Relaxed crystal structures

CaMnCl4 (I41/a), relaxed in r2SCAN+U:
{"group": "I4_1/a", "origin": 2, "cell": {"a": 6.503, "c": 13.849}, "sites": [["Ca", "4a", 0, 0.25, 0.125], ["Mn", "4b", 0, 0.25, 0.625], ["Cl", "16f", 0.1767, 0.0199, 0.2907]]}

ZnMnCl4 (Fdd2), relaxed in r2SCAN+U:
{"group": "Fdd2", "cell": {"a": 11.612, "b": 12.257, "c": 7.326}, "sites": [["Mn", "8a", 0, 0, 0], ["Zn", "8a", 0, 0, 0.5003], ["Cl", "16b", 0.1365, 0.1682, 0.9914], ["Cl", "16b", 0.1383, 0.1671, 0.5083]]}

MnCl2 (Pnnm), relaxed in HSE06:
{"group": "Pnnm", "cell": {"a": 5.936, "b": 6.124, "c": 3.765}, "sites": [["Mn", "2a", 0, 0, 0], ["Cl", "4g", 0.2832, 0.3236, 0]]}

ZnMn2Cl6 (P42/mnm), relaxed in r2SCAN+U:
{"group": "P4_2/mnm", "cell": {"a": 6, "c": 11.146}, "sites": [["Zn", "2a", 0, 0, 0], ["Mn", "4e", 0, 0, 0.3338], ["Cl", "4f", 0.2994, 0.2994, 0], ["Cl", "8j", 0.3066, 0.3066, 0.3381]]}
